Relaxed structures from a DFT study of Mo((CH3)3CN)2(N(CH3)2)2 adsorbed on Si-terminated tetragonal MoSi2(112) precovered with 15.7 Si per nm²

They can include metastable forms and reference structures, such as a clean host or a free molecule. Learned potentials proposed many of the starting structures, and made any amorphous part.

A slab (C12H30Mo33N4Si106), relaxed in rev-vdW-DF2 with the first 64 atoms held:
185
Lattice="12.8556 0 0 -0.0108 12.8556 0 0 0 32.5" pbc="T T F"
Si 0.033 0.033 6
Si 6.461 0.033 6
Si 3.244 3.247 6
Si 9.672 3.247 6
Si 0.028 6.461 6
Si 6.456 6.461 6
Si 3.239 9.675 6
Si 9.667 9.675 6
Si 4.03 0.817 6.672
Si 10.458 0.817 6.672
Si 0.814 4.031 6.672
Si 7.242 4.031 6.672
Si 4.025 7.245 6.672
Si 10.453 7.245 6.672
Si 0.808 10.459 6.672
Si 7.236 10.459 6.672
Mo 1.63 1.631 7.321
Mo 8.058 1.631 7.321
Mo 4.841 4.845 7.321
Mo 11.269 4.845 7.321
Mo 1.624 8.059 7.321
Mo 8.052 8.059 7.321
Mo 4.836 11.273 7.321
Mo 11.263 11.273 7.321
Si 5.657 2.445 7.968
Si 12.085 2.445 7.968
Si 2.44 5.659 7.968
Si 8.868 5.659 7.968
Si 5.652 8.873 7.968
Si 12.079 8.873 7.968
Si 2.435 12.087 7.968
Si 8.863 12.087 7.968
Si 0.015 0.015 8.641
Si 6.443 0.015 8.641
Si 3.226 3.229 8.641
Si 9.654 3.229 8.641
Si 0.01 6.443 8.641
Si 6.438 6.443 8.641
Si 3.221 9.657 8.641
Si 9.649 9.657 8.641
Mo 4.042 0.829 9.289
Mo 10.47 0.829 9.289
Mo 0.826 4.043 9.289
Mo 7.253 4.043 9.289
Mo 4.037 7.257 9.289
Mo 10.465 7.257 9.289
Mo 0.82 10.471 9.289
Mo 7.248 10.471 9.289
Si 1.642 1.643 9.937
Si 8.069 1.643 9.937
Si 4.853 4.857 9.937
Si 11.281 4.857 9.937
Si 1.636 8.071 9.937
Si 8.064 8.071 9.937
Si 4.847 11.285 9.937
Si 11.275 11.285 9.937
Si 5.639 2.427 10.609
Si 12.066 2.427 10.609
Si 2.422 5.641 10.609
Si 8.85 5.641 10.609
Si 5.633 8.855 10.609
Si 12.061 8.855 10.609
Si 2.417 12.069 10.609
Si 8.845 12.069 10.609
Mo 0.038 0.023 11.223
Mo 6.451 6.437 11.245
Mo 6.438 0.033 11.276
Mo 3.218 3.235 11.295
Mo 9.667 3.242 11.278
Mo 0.016 6.443 11.306
Mo 3.23 9.669 11.282
Mo 9.665 9.668 11.38
Si 7.312 3.993 11.802
Si 4.061 0.831 11.922
Si 10.463 0.829 11.886
Si 0.814 4.009 11.878
Si 4.027 7.283 11.882
Si 7.255 10.46 11.884
Si 10.483 7.286 11.954
Si 0.832 10.518 11.974
Si 1.588 1.577 12.52
Si 4.695 4.882 12.457
Si 1.609 8.036 12.549
Si 8.017 7.998 12.531
Si 8.046 1.617 12.556
Si 4.854 11.249 12.612
Si 11.316 11.267 12.598
Si 11.282 4.805 12.681
Mo 12.05 2.343 13.247
Mo 5.652 2.502 13.189
Mo 2.377 5.629 13.24
Mo 5.661 8.773 13.194
Mo 8.722 12.105 13.226
Mo 8.894 5.679 13.28
Mo 2.5 12.069 13.283
Mo 12.138 8.854 13.392
Si 9.621 3.246 13.832
Si 3.28 9.617 13.838
Si 6.35 0.136 13.888
Si 3.23 3.338 13.929
Si 6.549 4.964 13.88
Si 0.011 6.4 13.857
Si 9.622 9.844 14.095
Si 10.997 0.159 14.276
Si 4.529 6.719 14.325
Si 0.668 4.009 14.446
Si 7.019 10.543 14.442
Si 3.708 1.076 14.554
Si 10.624 7.039 14.615
Si 0.752 0.649 14.65
Si 0.52 10.991 14.72
Si 7.295 7.259 14.808
Si 7.495 2.489 15.013
Si 1.368 8.619 15.065
Si 8.287 0.362 15.595
Si 5.162 3.372 15.663
Si 2.149 6.485 15.743
Si 4.923 9.131 15.672
Si 3.529 11.274 15.652
Si 9.352 4.757 15.801
Si 11.288 10.128 15.793
Si 10.941 2.719 15.86
Si 8.475 8.871 16.068
Si 5.676 12.421 16.204
Si 6.014 5.656 16.268
Si 11.137 12.396 16.564
Si 0.287 3.386 16.66
Si 1.758 1.473 16.799
Si 4.208 7.12 16.792
Si 6.655 10.295 16.828
Si 4.225 1.47 16.894
Si 10.97 6.273 16.935
Si 1.718 10.359 16.951
Si 7.467 3.859 17.112
Si 0.539 12.368 17.113
Si 0.388 5.651 17.191
Si 9.683 1.191 17.363
Si 10.409 8.602 17.404
H 9.111 11.11 18.408
H 1.946 7.645 18.781
N 0.572 6.028 19.001
H 2.701 6.049 19.042
H 7.686 8.941 18.972
N 10.342 8.793 19.135
H 9.792 3.739 19.198
C 1.852 6.695 19.326
H 7.936 5.688 19.412
C 9.511 11.08 19.434
H 10.54 11.473 19.415
Mo 11.393 7.143 19.489
H 0.393 9.367 19.503
H 1.401 4.162 19.632
H 12.47 4.206 19.553
C 0.506 4.785 19.815
C 8.057 9.1 19.993
C 9.488 9.657 19.993
H 8.893 11.752 20.049
C 9.796 3.706 20.297
N 10.381 6.051 20.374
H 1.91 6.887 20.406
C 7.998 5.459 20.486
H 8.03 8.142 20.525
H 7.374 9.802 20.497
H 9.056 2.954 20.61
H 10.787 3.38 20.642
C 0.438 9.141 20.581
H 7.323 4.615 20.692
H 0.467 5.047 20.885
C 9.431 5.079 20.885
N 12.53 7.956 20.915
H 1.505 9.041 20.858
H 7.646 6.328 21.057
H 0.042 10.028 21.117
C 9.976 9.681 21.446
H 10.957 10.164 21.538
H 10.036 8.665 21.861
H 9.259 10.258 22.049
C 12.67 7.561 22.295
C 9.564 5.055 22.417
H 12.049 6.685 22.514
H 0.868 7.319 22.548
H 10.576 4.747 22.717
H 8.845 4.336 22.836
H 9.354 6.048 22.842
H 12.363 8.385 22.972

A slab (C12H30Mo33N4Si106, net moment 0.8 μB), relaxed in rev-vdW-DF2 with the first 64 atoms held:
185
Lattice="12.8556 0 0 -0.0108 12.8556 0 0 0 32.5" pbc="T T F"
Si 0.033 0.033 6
Si 6.461 0.033 6
Si 3.244 3.247 6
Si 9.672 3.247 6
Si 0.028 6.461 6
Si 6.456 6.461 6
Si 3.239 9.675 6
Si 9.667 9.675 6
Si 4.03 0.817 6.673
Si 10.458 0.817 6.673
Si 0.814 4.031 6.673
Si 7.242 4.031 6.673
Si 4.025 7.245 6.673
Si 10.453 7.245 6.673
Si 0.808 10.459 6.673
Si 7.236 10.459 6.673
Mo 1.63 1.631 7.321
Mo 8.058 1.631 7.321
Mo 4.841 4.845 7.321
Mo 11.269 4.845 7.321
Mo 1.624 8.059 7.321
Mo 8.052 8.059 7.321
Mo 4.836 11.273 7.321
Mo 11.263 11.273 7.321
Si 5.657 2.445 7.968
Si 12.085 2.445 7.968
Si 2.44 5.659 7.968
Si 8.868 5.659 7.968
Si 5.652 8.873 7.968
Si 12.079 8.873 7.968
Si 2.435 12.087 7.968
Si 8.863 12.087 7.968
Si 0.015 0.015 8.641
Si 6.443 0.015 8.641
Si 3.226 3.229 8.641
Si 9.654 3.229 8.641
Si 0.01 6.443 8.641
Si 6.438 6.443 8.641
Si 3.221 9.657 8.641
Si 9.649 9.657 8.641
Mo 4.042 0.829 9.289
Mo 10.47 0.829 9.289
Mo 0.826 4.043 9.289
Mo 7.253 4.043 9.289
Mo 4.037 7.257 9.289
Mo 10.465 7.257 9.289
Mo 0.82 10.471 9.289
Mo 7.248 10.471 9.289
Si 1.642 1.643 9.937
Si 8.069 1.643 9.937
Si 4.853 4.857 9.937
Si 11.281 4.857 9.937
Si 1.636 8.071 9.937
Si 8.064 8.071 9.937
Si 4.847 11.285 9.937
Si 11.275 11.285 9.937
Si 5.639 2.427 10.609
Si 12.066 2.427 10.609
Si 2.422 5.641 10.609
Si 8.85 5.641 10.609
Si 5.633 8.855 10.609
Si 12.061 8.855 10.609
Si 2.417 12.069 10.609
Si 8.845 12.069 10.609
Mo 0.03 0.019 11.216
Mo 6.452 6.444 11.234
Mo 6.437 0.022 11.279
Mo 3.228 3.244 11.309
Mo 9.66 3.237 11.268
Mo 0.015 6.458 11.29
Mo 3.226 9.666 11.299
Mo 9.666 9.643 11.377
Si 4.052 0.811 11.9
Si 10.472 0.835 11.872
Si 0.82 4.042 11.885
Si 7.26 4.064 11.888
Si 4.04 7.259 11.887
Si 10.471 7.27 11.927
Si 0.834 10.492 11.912
Si 7.254 10.456 11.893
Si 1.592 1.591 12.452
Si 8.005 1.635 12.518
Si 4.856 4.845 12.599
Si 1.602 8.041 12.575
Si 8.01 7.971 12.566
Si 4.853 11.249 12.64
Si 11.254 11.271 12.559
Si 11.274 4.815 12.66
Mo 5.635 2.433 13.218
Mo 12.079 2.376 13.219
Mo 2.381 5.655 13.229
Mo 5.649 8.773 13.212
Mo 2.426 12.087 13.243
Mo 8.8 12.109 13.174
Mo 8.888 5.595 13.274
Mo 12.127 8.878 13.393
Si 9.68 3.142 13.804
Si 0.035 6.384 13.839
Si 6.381 0.062 13.89
Si 3.187 3.337 13.945
Si 3.246 9.618 13.86
Si 9.523 9.807 14.122
Si 11.074 0.231 14.335
Si 4.527 6.731 14.348
Si 6.951 4.372 14.402
Si 0.246 11.179 14.378
Si 3.711 1.005 14.528
Si 0.817 3.912 14.504
Si 10.643 6.989 14.532
Si 7.053 10.56 14.483
Si 0.777 0.808 14.595
Si 7.183 7.067 14.74
Si 8.692 1.095 14.998
Si 1.27 8.753 15.141
Si 3.527 11.322 15.623
Si 6.652 2.08 15.67
Si 2.154 6.616 15.698
Si 4.934 9.207 15.712
Si 11.24 2.839 15.772
Si 4.585 3.431 15.825
Si 9.504 4.685 15.789
Si 11.229 9.75 15.786
Si 8.321 8.726 16.107
Si 5.793 5.562 16.303
Si 5.424 12.656 16.398
Si 1.424 10.796 16.541
Si 11.79 11.955 16.513
Si 10.23 0.91 16.759
Si 0.459 3.435 16.781
Si 11.015 6.251 16.753
Si 6.664 10.438 16.823
Si 1.401 1.202 16.896
Si 4.165 7.231 16.886
Si 3.772 1.453 16.952
Si 7.513 3.995 16.952
Si 0.431 5.735 17.179
Si 10.24 8.327 17.458
H 0.619 8.438 18.334
Si 0.517 12.222 18.256
H 8.773 10.536 18.645
H 10.466 11.127 18.637
H 2.228 7.744 18.695
H 9.722 3.314 18.768
H 11.454 3.746 18.838
N 0.586 6.386 18.944
C 1.167 7.762 19.008
N 10.476 8.437 19.197
H 2.425 5.358 19.286
C 9.644 10.771 19.277
C 10.499 3.818 19.381
N 10.14 5.202 19.619
Mo 11.383 6.722 19.669
H 0.958 4.478 19.818
H 8.078 4.802 19.752
C 1.431 5.467 19.756
H 9.362 11.606 19.937
H 1.102 8.142 20.04
C 10.086 9.565 20.107
H 10.592 3.252 20.331
C 8.872 5.317 20.326
H 12.109 10.341 20.34
H 8.579 6.368 20.44
H 8.058 8.81 20.357
H 1.554 5.882 20.765
C 8.913 9.106 20.984
C 11.279 9.989 20.974
H 8.924 4.848 21.331
N 11.807 6.759 21.377
H 9.206 8.254 21.613
H 11.634 9.159 21.596
H 8.588 9.926 21.643
H 10.982 10.823 21.628
H 0.095 4.448 22.238
H 11.186 4.355 22.471
H 1.323 6.664 22.732
C 12.111 4.822 22.839
C 12.008 6.355 22.752
H 9.874 6.395 23.216
H 0.382 8.104 23.2
C 0.44 7.01 23.287
H 10.717 7.935 23.539
C 10.808 6.841 23.586
H 12.267 4.51 23.884
H 0.581 6.751 24.348
H 10.944 6.547 24.637

A slab (C12H30Mo33N4Si106), relaxed in rev-vdW-DF2 with the first 64 atoms held:
185
Lattice="12.8556 0 0 -0.0108 12.8556 0 0 0 32.5" pbc="T T F"
Si 0.033 0.033 6
Si 6.461 0.033 6
Si 3.244 3.247 6
Si 9.672 3.247 6
Si 0.028 6.461 6
Si 6.456 6.461 6
Si 3.239 9.675 6
Si 9.667 9.675 6
Si 4.03 0.817 6.672
Si 10.458 0.817 6.672
Si 0.814 4.031 6.672
Si 7.242 4.031 6.672
Si 4.025 7.245 6.672
Si 10.453 7.245 6.672
Si 0.808 10.459 6.672
Si 7.236 10.459 6.672
Mo 1.63 1.631 7.321
Mo 8.058 1.631 7.321
Mo 4.841 4.845 7.321
Mo 11.269 4.845 7.321
Mo 1.624 8.059 7.321
Mo 8.052 8.059 7.321
Mo 4.836 11.273 7.321
Mo 11.263 11.273 7.321
Si 5.657 2.445 7.968
Si 12.085 2.445 7.968
Si 2.44 5.659 7.968
Si 8.868 5.659 7.968
Si 5.652 8.873 7.968
Si 12.079 8.873 7.968
Si 2.435 12.087 7.968
Si 8.863 12.087 7.968
Si 0.015 0.015 8.641
Si 6.443 0.015 8.641
Si 3.226 3.229 8.641
Si 9.654 3.229 8.641
Si 0.01 6.443 8.641
Si 6.438 6.443 8.641
Si 3.221 9.657 8.641
Si 9.649 9.657 8.641
Mo 4.042 0.829 9.289
Mo 10.47 0.829 9.289
Mo 0.826 4.043 9.289
Mo 7.253 4.043 9.289
Mo 4.037 7.257 9.289
Mo 10.465 7.257 9.289
Mo 0.82 10.471 9.289
Mo 7.248 10.471 9.289
Si 1.642 1.643 9.937
Si 8.069 1.643 9.937
Si 4.853 4.857 9.937
Si 11.281 4.857 9.937
Si 1.636 8.071 9.937
Si 8.064 8.071 9.937
Si 4.847 11.285 9.937
Si 11.275 11.285 9.937
Si 5.639 2.427 10.609
Si 12.066 2.427 10.609
Si 2.422 5.641 10.609
Si 8.85 5.641 10.609
Si 5.633 8.855 10.609
Si 12.061 8.855 10.609
Si 2.417 12.069 10.609
Si 8.845 12.069 10.609
Mo 0.037 0.023 11.222
Mo 6.438 0.032 11.277
Mo 3.217 3.235 11.292
Mo 9.666 3.243 11.28
Mo 0.017 6.441 11.304
Mo 6.452 6.436 11.251
Mo 3.231 9.668 11.282
Mo 9.663 9.669 11.378
Si 7.313 3.992 11.803
Si 4.062 0.832 11.921
Si 10.46 0.831 11.884
Si 0.815 4.009 11.875
Si 4.028 7.284 11.884
Si 7.255 10.46 11.888
Si 10.484 7.285 11.955
Si 0.83 10.518 11.971
Si 1.588 1.579 12.52
Si 4.692 4.88 12.455
Si 1.61 8.035 12.545
Si 8.018 7.999 12.537
Si 8.046 1.616 12.56
Si 4.856 11.246 12.614
Si 11.31 11.265 12.593
Si 11.282 4.804 12.683
Mo 12.05 2.342 13.237
Mo 5.651 2.501 13.185
Mo 2.377 5.631 13.24
Mo 5.664 8.773 13.198
Mo 8.72 12.104 13.232
Mo 8.897 5.683 13.289
Mo 2.5 12.068 13.279
Mo 12.137 8.85 13.367
Si 9.618 3.249 13.838
Si 3.278 9.619 13.836
Si 6.346 0.131 13.891
Si 3.229 3.339 13.928
Si 6.548 4.979 13.874
Si 0.001 6.404 13.855
Si 9.616 9.832 14.102
Si 10.998 0.166 14.262
Si 4.521 6.723 14.331
Si 0.653 4.027 14.429
Si 3.709 1.076 14.549
Si 7.035 10.526 14.457
Si 0.75 0.65 14.647
Si 10.607 7.076 14.627
Si 0.546 10.993 14.709
Si 7.326 7.268 14.836
Si 7.492 2.487 15.008
Si 1.362 8.616 15.059
Si 8.268 0.359 15.612
Si 5.16 3.371 15.657
Si 4.9 9.116 15.667
Si 11.319 10.172 15.737
Si 3.52 11.271 15.658
Si 9.348 4.773 15.815
Si 2.131 6.484 15.754
Si 10.907 2.719 15.88
Si 8.509 8.874 16.14
Si 5.684 12.401 16.214
Si 5.999 5.666 16.258
Si 11.121 12.429 16.549
Si 0.267 3.378 16.627
Si 1.761 1.487 16.798
Si 4.186 7.12 16.813
Si 6.629 10.259 16.837
Si 4.227 1.466 16.887
Si 10.947 6.345 16.947
Si 1.702 10.361 16.964
Si 7.437 3.861 17.1
Si 0.534 12.386 17.071
Si 0.348 5.638 17.182
Si 9.655 1.193 17.395
Si 10.52 8.734 17.428
H 9.02 11.135 18.425
H 8.105 6.303 18.758
H 2.108 7.321 18.945
N 0.509 5.916 19.01
H 2.618 5.616 19.074
N 10.678 9.07 19.124
H 11.49 11.628 19.082
H 9.424 4.088 19.249
H 12.091 4.256 19.443
C 1.864 6.355 19.405
H 8.102 9.923 19.361
C 8.864 10.713 19.431
Mo 11.496 7.278 19.464
H 0.988 3.911 19.579
C 0.202 4.668 19.76
C 7.903 6.382 19.838
H 0.82 9.308 19.837
H 6.945 5.882 20.047
C 10.169 10.161 20.007
H 7.81 7.448 20.094
C 11.201 11.294 20.088
H 8.47 11.52 20.069
C 9.174 4.231 20.31
N 10.286 6.363 20.292
H 8.228 3.704 20.505
H 1.925 6.445 20.499
C 9.034 5.725 20.644
H 12.107 10.979 20.617
H 10.768 12.159 20.616
H 0.161 4.889 20.839
H 9.966 3.774 20.924
C 0.798 8.901 20.861
N 12.662 7.855 21.001
H 1.819 8.546 21.107
H 9.116 8.847 21.386
C 9.886 9.63 21.416
H 0.579 9.736 21.556
H 10.79 9.212 21.875
H 9.516 10.452 22.047
C 8.797 5.9 22.154
C 12.664 7.282 22.328
H 7.854 5.407 22.433
H 11.859 6.546 22.436
H 8.731 6.962 22.428
H 0.774 6.786 22.565
H 9.611 5.438 22.731
H 12.524 8.073 23.095

A slab (C12H30Mo33N4Si106), relaxed in rev-vdW-DF2 with the first 64 atoms held:
185
Lattice="12.8556 0 0 -0.0108 12.8556 0 0 0 32.5" pbc="T T F"
Si 0.033 0.033 6
Si 6.461 0.033 6
Si 3.244 3.247 6
Si 9.672 3.247 6
Si 0.028 6.461 6
Si 6.456 6.461 6
Si 3.239 9.675 6
Si 9.667 9.675 6
Si 4.03 0.817 6.672
Si 10.458 0.817 6.672
Si 0.814 4.031 6.672
Si 7.242 4.031 6.672
Si 4.025 7.245 6.672
Si 10.453 7.245 6.672
Si 0.808 10.459 6.672
Si 7.236 10.459 6.672
Mo 1.63 1.631 7.321
Mo 8.058 1.631 7.321
Mo 4.841 4.845 7.321
Mo 11.269 4.845 7.321
Mo 1.624 8.059 7.321
Mo 8.052 8.059 7.321
Mo 4.836 11.273 7.321
Mo 11.263 11.273 7.321
Si 5.657 2.445 7.968
Si 12.085 2.445 7.968
Si 2.44 5.659 7.968
Si 8.868 5.659 7.968
Si 5.652 8.873 7.968
Si 12.079 8.873 7.968
Si 2.435 12.087 7.968
Si 8.863 12.087 7.968
Si 0.015 0.015 8.641
Si 6.443 0.015 8.641
Si 3.226 3.229 8.641
Si 9.654 3.229 8.641
Si 0.01 6.443 8.641
Si 6.438 6.443 8.641
Si 3.221 9.657 8.641
Si 9.649 9.657 8.641
Mo 4.042 0.829 9.289
Mo 10.47 0.829 9.289
Mo 0.826 4.043 9.289
Mo 7.253 4.043 9.289
Mo 4.037 7.257 9.289
Mo 10.465 7.257 9.289
Mo 0.82 10.471 9.289
Mo 7.248 10.471 9.289
Si 1.642 1.643 9.937
Si 8.069 1.643 9.937
Si 4.853 4.857 9.937
Si 11.281 4.857 9.937
Si 1.636 8.071 9.937
Si 8.064 8.071 9.937
Si 4.847 11.285 9.937
Si 11.275 11.285 9.937
Si 5.639 2.427 10.609
Si 12.066 2.427 10.609
Si 2.422 5.641 10.609
Si 8.85 5.641 10.609
Si 5.633 8.855 10.609
Si 12.061 8.855 10.609
Si 2.417 12.069 10.609
Si 8.845 12.069 10.609
Mo 6.458 6.442 11.239
Mo 0.035 0.016 11.325
Mo 6.434 0.007 11.289
Mo 3.235 3.226 11.279
Mo 9.668 3.235 11.275
Mo 0.007 6.472 11.271
Mo 3.216 9.67 11.329
Mo 9.671 9.665 11.325
Si 7.298 4.022 11.808
Si 4.036 0.828 11.904
Si 10.447 0.85 11.91
Si 0.822 4.008 11.859
Si 4.048 7.254 11.874
Si 10.469 7.269 11.912
Si 7.243 10.438 11.884
Si 0.843 10.483 11.958
Si 4.75 4.836 12.506
Si 1.629 8.009 12.526
Si 8.029 1.616 12.556
Si 11.278 4.845 12.644
Si 8.027 7.999 12.554
Si 4.843 11.202 12.648
Si 11.236 11.277 12.605
Si 1.666 1.649 12.66
Mo 2.393 5.613 13.134
Mo 5.669 2.449 13.193
Mo 12.062 2.412 13.247
Mo 8.894 5.664 13.237
Mo 5.658 8.751 13.226
Mo 8.773 12.074 13.214
Mo 12.114 8.936 13.441
Mo 2.487 12.071 13.438
Si 6.388 0.026 13.84
Si 9.559 3.261 13.822
Si 12.806 6.524 13.833
Si 0.055 0.122 13.89
Si 3.293 9.533 13.917
Si 3.123 3.308 14.008
Si 6.626 4.798 14.025
Si 9.603 9.718 14.006
Si 4.537 6.663 14.293
Si 0.579 4.321 14.395
Si 10.545 0.432 14.539
Si 4.114 0.9 14.506
Si 7.22 10.317 14.5
Si 10.442 7.179 14.627
Si 0.488 10.793 14.711
Si 7.32 7.163 14.836
Si 7.468 2.463 15.066
Si 1.367 8.339 15.097
Si 8.073 0.215 15.608
Si 0.517 2.385 15.746
Si 4.835 3.236 15.655
Si 2.22 6.174 15.665
Si 11.012 2.814 15.752
Si 9.524 4.843 15.789
Si 5.086 9.018 15.769
Si 11.11 9.878 15.887
Si 3.519 10.989 15.912
Si 2.123 0.431 15.956
Si 6.024 5.408 16.299
Si 8.88 8.548 16.252
Si 5.756 12.274 16.282
Si 11.498 6.04 16.502
Si 4.269 6.921 16.716
Si 9.857 1.07 16.874
Si 0.647 4.688 16.874
Si 6.922 10.182 16.89
Si 0.522 11.811 16.92
Si 4.266 1.22 16.954
Si 7.705 3.871 17.073
Si 1.738 9.68 17.051
Si 11.117 11.982 17.072
Si 10.973 8.115 17.529
H 0.838 7.127 18.318
H 2.575 6.811 18.644
N 1.999 8.861 18.665
H 9.443 10.111 18.762
C 1.709 7.445 18.904
Mo 0.049 10.222 18.892
N 11 11.562 18.885
H 4.086 8.649 18.955
H 8.892 11.789 19.026
N 11.599 8.617 19.093
H 3.441 10.292 19.266
C 9.674 11.048 19.278
H 12.16 0.429 19.368
H 10.965 5.88 19.421
C 3.235 9.219 19.373
H 10.39 0.645 19.523
H 1.976 0.744 19.561
H 3.262 12.387 19.59
H 9.121 7.612 19.657
C 11.216 12.793 19.672
H 12.604 6.187 20.037
H 1.488 7.304 19.974
N 0.881 11.194 20.097
C 2.572 0.096 20.221
C 11.54 6.364 20.226
C 11.191 7.863 20.329
H 3.139 8.965 20.439
H 9.651 10.881 20.366
C 9.668 7.936 20.557
H 11.268 12.528 20.736
H 9.335 8.945 20.821
H 3.157 0.736 20.899
C 1.648 12.014 21.027
H 11.272 5.863 21.169
H 0.2 0.78 21.333
H 9.389 7.261 21.381
H 0.146 8.388 21.439
C 11.909 8.474 21.538
H 3.336 10.677 21.483
H 11.66 9.543 21.639
C 0.72 0.009 21.912
C 2.477 11.13 21.984
H 1.851 10.335 22.414
H 12.825 12.231 22.422
H 11.604 7.96 22.463
H 1.325 0.516 22.677
H 2.859 11.752 22.806

A slab (Mo32Si106), relaxed in rev-vdW-DF2 with the first 64 atoms held:
138
Lattice="12.8556 0 0 -0.0108 12.8556 0 0 0 32.5" pbc="T T F"
Si 0.033 0.033 6
Si 6.461 0.033 6
Si 3.244 3.247 6
Si 9.672 3.247 6
Si 0.028 6.461 6
Si 6.456 6.461 6
Si 3.239 9.675 6
Si 9.667 9.675 6
Si 4.03 0.817 6.672
Si 10.458 0.817 6.672
Si 0.814 4.031 6.672
Si 7.242 4.031 6.672
Si 4.025 7.245 6.672
Si 10.453 7.245 6.672
Si 0.808 10.459 6.672
Si 7.236 10.459 6.672
Mo 1.63 1.631 7.321
Mo 8.058 1.631 7.321
Mo 4.841 4.845 7.321
Mo 11.269 4.845 7.321
Mo 1.624 8.059 7.321
Mo 8.052 8.059 7.321
Mo 4.836 11.273 7.321
Mo 11.263 11.273 7.321
Si 5.657 2.445 7.968
Si 12.085 2.445 7.968
Si 2.44 5.659 7.968
Si 8.868 5.659 7.968
Si 5.652 8.873 7.968
Si 12.079 8.873 7.968
Si 2.435 12.087 7.968
Si 8.863 12.087 7.968
Si 0.015 0.015 8.641
Si 6.443 0.015 8.641
Si 3.226 3.229 8.641
Si 9.654 3.229 8.641
Si 0.01 6.443 8.641
Si 6.438 6.443 8.641
Si 3.221 9.657 8.641
Si 9.649 9.657 8.641
Mo 4.042 0.829 9.289
Mo 10.47 0.829 9.289
Mo 0.826 4.043 9.289
Mo 7.253 4.043 9.289
Mo 4.037 7.257 9.289
Mo 10.465 7.257 9.289
Mo 0.82 10.471 9.289
Mo 7.248 10.471 9.289
Si 1.642 1.643 9.937
Si 8.069 1.643 9.937
Si 4.853 4.857 9.937
Si 11.281 4.857 9.937
Si 1.636 8.071 9.937
Si 8.064 8.071 9.937
Si 4.847 11.285 9.937
Si 11.275 11.285 9.937
Si 5.639 2.427 10.609
Si 12.066 2.427 10.609
Si 2.422 5.641 10.609
Si 8.85 5.641 10.609
Si 5.633 8.855 10.609
Si 12.061 8.855 10.609
Si 2.417 12.069 10.609
Si 8.845 12.069 10.609
Mo 0.029 0.015 11.218
Mo 6.451 6.448 11.226
Mo 6.433 0.024 11.29
Mo 3.232 3.242 11.3
Mo 9.666 3.244 11.272
Mo 0.005 6.454 11.332
Mo 3.229 9.659 11.3
Mo 9.658 9.652 11.336
Si 4.056 0.813 11.908
Si 10.473 0.837 11.876
Si 0.818 4.042 11.9
Si 7.266 4.068 11.889
Si 4.04 7.252 11.893
Si 10.475 7.268 11.93
Si 0.838 10.483 11.911
Si 7.244 10.466 11.888
Si 1.604 1.586 12.454
Si 8.009 1.649 12.523
Si 7.999 7.98 12.528
Si 11.241 11.279 12.534
Si 11.277 4.796 12.636
Si 4.84 4.87 12.609
Si 1.601 8.033 12.578
Si 4.854 11.252 12.644
Mo 12.095 2.35 13.206
Mo 5.64 2.452 13.212
Mo 2.364 5.643 13.236
Mo 5.643 8.776 13.211
Mo 2.429 12.066 13.245
Mo 8.791 12.117 13.167
Mo 8.894 5.62 13.266
Mo 12.1 8.899 13.34
Si 9.718 3.144 13.841
Si 6.382 0.099 13.946
Si 3.257 9.597 13.864
Si 3.247 3.339 13.957
Si 12.835 6.443 13.971
Si 9.544 9.827 14
Si 11.091 0.225 14.351
Si 6.915 4.483 14.371
Si 4.444 6.774 14.398
Si 0.221 11.146 14.36
Si 3.707 1 14.53
Si 0.876 3.851 14.486
Si 7.067 10.549 14.478
Si 0.8 0.786 14.59
Si 10.349 7.293 14.573
Si 7.153 7.109 14.714
Si 8.698 1.086 15.002
Si 1.285 8.677 15.144
Si 6.772 2.29 15.631
Si 3.555 11.271 15.636
Si 9.662 4.719 15.72
Si 4.998 9.193 15.736
Si 11.159 9.735 15.728
Si 11.33 2.791 15.774
Si 2.125 6.512 15.777
Si 4.628 3.405 15.888
Si 8.53 8.708 16.001
Si 5.815 5.597 16.326
Si 11.663 5.928 16.291
Si 5.494 12.549 16.338
Si 1.443 10.758 16.506
Si 11.72 11.92 16.547
Si 10.224 0.905 16.766
Si 0.56 3.481 16.785
Si 6.793 10.396 16.845
Si 1.427 1.206 16.873
Si 3.833 1.366 16.927
Si 4.155 7.235 16.886
Si 7.651 4.141 16.967
Si 10.489 7.892 17.085
Si 0.762 5.694 17.665
Si 0.542 12.189 18.187
